Relaxed crystal structures

Ti4V7ReO28 (R3), relaxed in r2SCAN:
{"group": "R3", "cell": {"a": 12.193, "c": 14.863}, "sites": [["Ti", "3a", 0, 0, 0], ["Ti", "9b", 0.0117, 0.5083, 0.9956], ["V", "3a", 0, 0, 0.3719], ["V", "9b", 0.008, 0.7548, 0.8701], ["V", "9b", 0.0862, 0.4101, 0.7909], ["Re", "3a", 0, 0, 0.6148], ["O", "3a", 0, 0, 0.4962], ["O", "9b", 0.0133, 0.3622, 0.0508], ["O", "9b", 0.0192, 0.1394, 0.0742], ["O", "9b", 0.0188, 0.4432, 0.8776], ["O", "9b", 0.0374, 0.6781, 0.2713], ["O", "9b", 0.0493, 0.8935, 0.3388], ["O", "9b", 0.12, 0.7516, 0.4451], ["O", "9b", 0.1396, 0.1204, 0.9243], ["O", "9b", 0.1474, 0.036, 0.6539], ["O", "9b", 0.1667, 0.3339, 0.8339]]}

NiTi4V7O28 (R3), relaxed in r2SCAN:
{"group": "R3", "cell": {"a": 12.152, "c": 14.852}, "sites": [["Ni", "3a", 0, 0, 0], ["Ti", "3a", 0, 0, 0.3813], ["Ti", "9b", 0.0065, 0.506, 0.3765], ["V", "3a", 0, 0, 0.7613], ["V", "9b", 0.0105, 0.7583, 0.2498], ["V", "9b", 0.0842, 0.4108, 0.1709], ["O", "3a", 0, 0, 0.8731], ["O", "9b", 0.0041, 0.4977, 0.8783], ["O", "9b", 0.0132, 0.3166, 0.7637], ["O", "9b", 0.0185, 0.4455, 0.2583], ["O", "9b", 0.0207, 0.1399, 0.4544], ["O", "9b", 0.0269, 0.6812, 0.6538], ["O", "9b", 0.0535, 0.9026, 0.7215], ["O", "9b", 0.1182, 0.7535, 0.8264], ["O", "9b", 0.139, 0.1183, 0.3037], ["O", "9b", 0.1548, 0.0507, 0.0297]]}

NiTi4V7O28 (R3), relaxed in HSEsol:
{"group": "R3", "cell": {"a": 12.069, "c": 14.71}, "sites": [["Ni", "3a", 0, 0, 0], ["Ti", "3a", 0, 0, 0.3824], ["Ti", "9b", 0.0082, 0.5082, 0.3763], ["V", "3a", 0, 0, 0.7614], ["V", "9b", 0.0119, 0.7599, 0.2491], ["V", "9b", 0.0833, 0.4102, 0.1707], ["O", "3a", 0, 0, 0.872], ["O", "9b", 0.0052, 0.4969, 0.8777], ["O", "9b", 0.0141, 0.3161, 0.765], ["O", "9b", 0.0182, 0.1396, 0.4536], ["O", "9b", 0.0197, 0.4457, 0.2586], ["O", "9b", 0.0256, 0.6827, 0.6519], ["O", "9b", 0.0533, 0.9024, 0.7222], ["O", "9b", 0.1191, 0.7512, 0.8253], ["O", "9b", 0.1379, 0.12, 0.3036], ["O", "9b", 0.1555, 0.0518, 0.0293]]}

CrTi3V8O28 (R-3), relaxed in r2SCAN:
{"group": "R-3", "cell": {"a": 12.058, "c": 14.757}, "sites": [["Cr", "3a", 0, 0, 0], ["Ti", "9e", 0.5, 0, 0], ["V", "6c", 0, 0, 0.3809], ["V", "18f", 0.0079, 0.2516, 0.8745], ["O", "3b", 0, 0, 0.5], ["O", "9d", 0.5, 0, 0.5], ["O", "18f", 0.0114, 0.6919, 0.3842], ["O", "18f", 0.0204, 0.8847, 0.074], ["O", "18f", 0.0224, 0.5723, 0.8797], ["O", "18f", 0.0545, 0.1502, 0.3432]]}

MnTi3V8O28 (R-3), relaxed in r2SCAN:
{"group": "R-3", "cell": {"a": 12.041, "c": 14.706}, "sites": [["Mn", "3a", 0, 0, 0], ["Ti", "9e", 0.5, 0, 0], ["V", "6c", 0, 0, 0.3805], ["V", "18f", 0.0079, 0.2507, 0.8751], ["O", "3b", 0, 0, 0.5], ["O", "9d", 0.5, 0, 0.5], ["O", "18f", 0.0109, 0.6913, 0.3835], ["O", "18f", 0.0209, 0.8865, 0.0741], ["O", "18f", 0.022, 0.5717, 0.8789], ["O", "18f", 0.0542, 0.1502, 0.3427]]}

CuTi4V7O28 (P1), relaxed in r2SCAN:
{"group": "P1", "cell": {"a": 8.516, "b": 8.552, "c": 8.602, "alpha": 89.83, "beta": 88.88, "gamma": 90.91}, "sites": [["Ti", "1a", 0, 0, 0], ["Ti", "1a", 0.5058, -0.0118, 0.5181], ["Ti", "1a", 0.4921, 0.4989, 0.0292], ["Ti", "1a", -0.0063, 0.5147, 0.5081], ["Cu", "1a", 0.3946, 0.3898, 0.3978], ["V", "1a", 0.6172, 0.6146, 0.6455], ["V", "1a", 0.1255, 0.6213, 0.8802], ["V", "1a", 0.8861, 0.3833, 0.1254], ["V", "1a", 0.8835, 0.1253, 0.6241], ["V", "1a", 0.1204, 0.8928, 0.3811], ["V", "1a", 0.6167, 0.8877, 0.127], ["V", "1a", 0.3861, 0.1254, 0.8864], ["O", "1a", 0.4924, 0.4893, 0.5611], ["O", "1a", 0.0001, 0.5007, -0.0043], ["O", "1a", -0.0037, 0.0095, 0.4955], ["O", "1a", 0.5003, 0.0027, 0.0037], ["O", "1a", 0.0788, 0.7003, 0.4093], ["O", "1a", 0.9329, 0.3149, 0.6102], ["O", "1a", 0.4521, 0.3096, 0.9068], ["O", "1a", 0.5527, 0.7028, 0.1199], ["O", "1a", 0.554, 0.8051, 0.6102], ["O", "1a", 0.4981, 0.2103, 0.4027], ["O", "1a", 0.9263, 0.194, 0.0946], ["O", "1a", 0.0733, 0.8102, 0.9025], ["O", "1a", 0.3987, 0.0742, 0.6954], ["O", "1a", 0.6039, 0.9473, 0.3147], ["O", "1a", 0.934, 0.4315, 0.3109], ["O", "1a", 0.1093, 0.5672, 0.6916], ["O", "1a", 0.6216, 0.5803, 0.8343], ["O", "1a", 0.3819, 0.4383, 0.1941], ["O", "1a", 0.0962, 0.9387, 0.1939], ["O", "1a", 0.9094, 0.0622, 0.8072], ["O", "1a", 0.6946, 0.4143, 0.098], ["O", "1a", 0.3118, 0.6006, 0.9334], ["O", "1a", 0.3078, 0.9324, 0.4297], ["O", "1a", 0.6928, 0.1022, 0.5797], ["O", "1a", 0.8057, 0.6002, 0.5641], ["O", "1a", 0.1924, 0.3775, 0.4584], ["O", "1a", 0.1968, 0.1099, 0.9449], ["O", "1a", 0.8068, 0.8977, 0.065]]}

Ti4V7MoO28 (R3), relaxed in r2SCAN:
{"group": "R3", "cell": {"a": 12.158, "c": 14.873}, "sites": [["Ti", "3a", 0, 0, 0], ["Ti", "9b", 0.0082, 0.505, 0.0014], ["V", "3a", 0, 0, 0.3777], ["V", "9b", 0.0086, 0.7536, 0.8732], ["V", "9b", 0.0871, 0.4124, 0.7942], ["Mo", "3a", 0, 0, 0.6204], ["O", "3a", 0, 0, 0.4983], ["O", "9b", 0.0002, 0.5002, 0.4996], ["O", "9b", 0.0136, 0.3144, 0.3894], ["O", "9b", 0.0207, 0.1401, 0.0752], ["O", "9b", 0.0249, 0.4479, 0.8835], ["O", "9b", 0.031, 0.681, 0.2791], ["O", "9b", 0.046, 0.8982, 0.3416], ["O", "9b", 0.1126, 0.7573, 0.4514], ["O", "9b", 0.1399, 0.1193, 0.9243], ["O", "9b", 0.1525, 0.0483, 0.6597]]}

Ti4V7MoO28 (P1), relaxed in HSEsol:
{"group": "P1", "cell": {"a": 8.546, "b": 8.523, "c": 8.547, "alpha": 90.17, "beta": 90.45, "gamma": 90.16}, "sites": [["Ti", "1a", 0, 0, 0], ["Ti", "1a", 0.5071, -0.0124, 0.5113], ["Ti", "1a", 0.5052, 0.5042, -0.0028], ["Ti", "1a", -0.0037, 0.5078, 0.5029], ["Mo", "1a", 0.3846, 0.381, 0.3858], ["V", "1a", 0.6327, 0.6199, 0.6296], ["V", "1a", 0.1192, 0.6184, 0.884], ["V", "1a", 0.8831, 0.3827, 0.119], ["V", "1a", 0.8847, 0.1212, 0.6181], ["V", "1a", 0.12, 0.8843, 0.3826], ["V", "1a", 0.6196, 0.8838, 0.1218], ["V", "1a", 0.383, 0.1193, 0.8846], ["O", "1a", 0.5074, 0.4978, 0.5069], ["O", "1a", -0.0032, 0.5006, -0.0022], ["O", "1a", 0.0006, 0.0011, 0.4998], ["O", "1a", 0.5002, 0.0009, 0.003], ["O", "1a", 0.078, 0.693, 0.4061], ["O", "1a", 0.9326, 0.3098, 0.596], ["O", "1a", 0.436, 0.3059, 0.9138], ["O", "1a", 0.5647, 0.6969, 0.0985], ["O", "1a", 0.5592, 0.8101, 0.6022], ["O", "1a", 0.4456, 0.1893, 0.3938], ["O", "1a", 0.9369, 0.197, 0.0923], ["O", "1a", 0.064, 0.8047, 0.9077], ["O", "1a", 0.4079, 0.0735, 0.696], ["O", "1a", 0.5993, 0.9332, 0.3083], ["O", "1a", 0.9168, 0.4353, 0.3039], ["O", "1a", 0.0975, 0.5655, 0.6975], ["O", "1a", 0.6028, 0.5625, 0.8168], ["O", "1a", 0.3948, 0.4458, 0.1946], ["O", "1a", 0.0936, 0.9371, 0.1963], ["O", "1a", 0.9097, 0.0657, 0.8041], ["O", "1a", 0.6927, 0.4056, 0.0779], ["O", "1a", 0.3056, 0.5957, 0.9372], ["O", "1a", 0.3043, 0.9141, 0.4353], ["O", "1a", 0.6986, 0.0976, 0.5658], ["O", "1a", 0.8156, 0.6091, 0.5538], ["O", "1a", 0.1938, 0.3924, 0.4505], ["O", "1a", 0.1975, 0.0931, 0.937], ["O", "1a", 0.8049, 0.9083, 0.0643]]}

Ti4V7WO28 (R3), relaxed in r2SCAN:
{"group": "R3", "cell": {"a": 12.158, "c": 14.879}, "sites": [["Ti", "3a", 0, 0, 0], ["Ti", "9b", 0.0087, 0.5053, 0.002], ["V", "3a", 0, 0, 0.3774], ["V", "9b", 0.0087, 0.7534, 0.8734], ["V", "9b", 0.0871, 0.4125, 0.7945], ["W", "3a", 0, 0, 0.6207], ["O", "3a", 0, 0, 0.499], ["O", "9b", 0.0003, 0.5003, 0.4995], ["O", "9b", 0.0131, 0.3126, 0.3904], ["O", "9b", 0.0206, 0.1402, 0.0752], ["O", "9b", 0.0262, 0.4486, 0.8844], ["O", "9b", 0.0312, 0.681, 0.2794], ["O", "9b", 0.0438, 0.8966, 0.3418], ["O", "9b", 0.1121, 0.7575, 0.4518], ["O", "9b", 0.14, 0.1194, 0.9243], ["O", "9b", 0.1531, 0.0478, 0.6608]]}
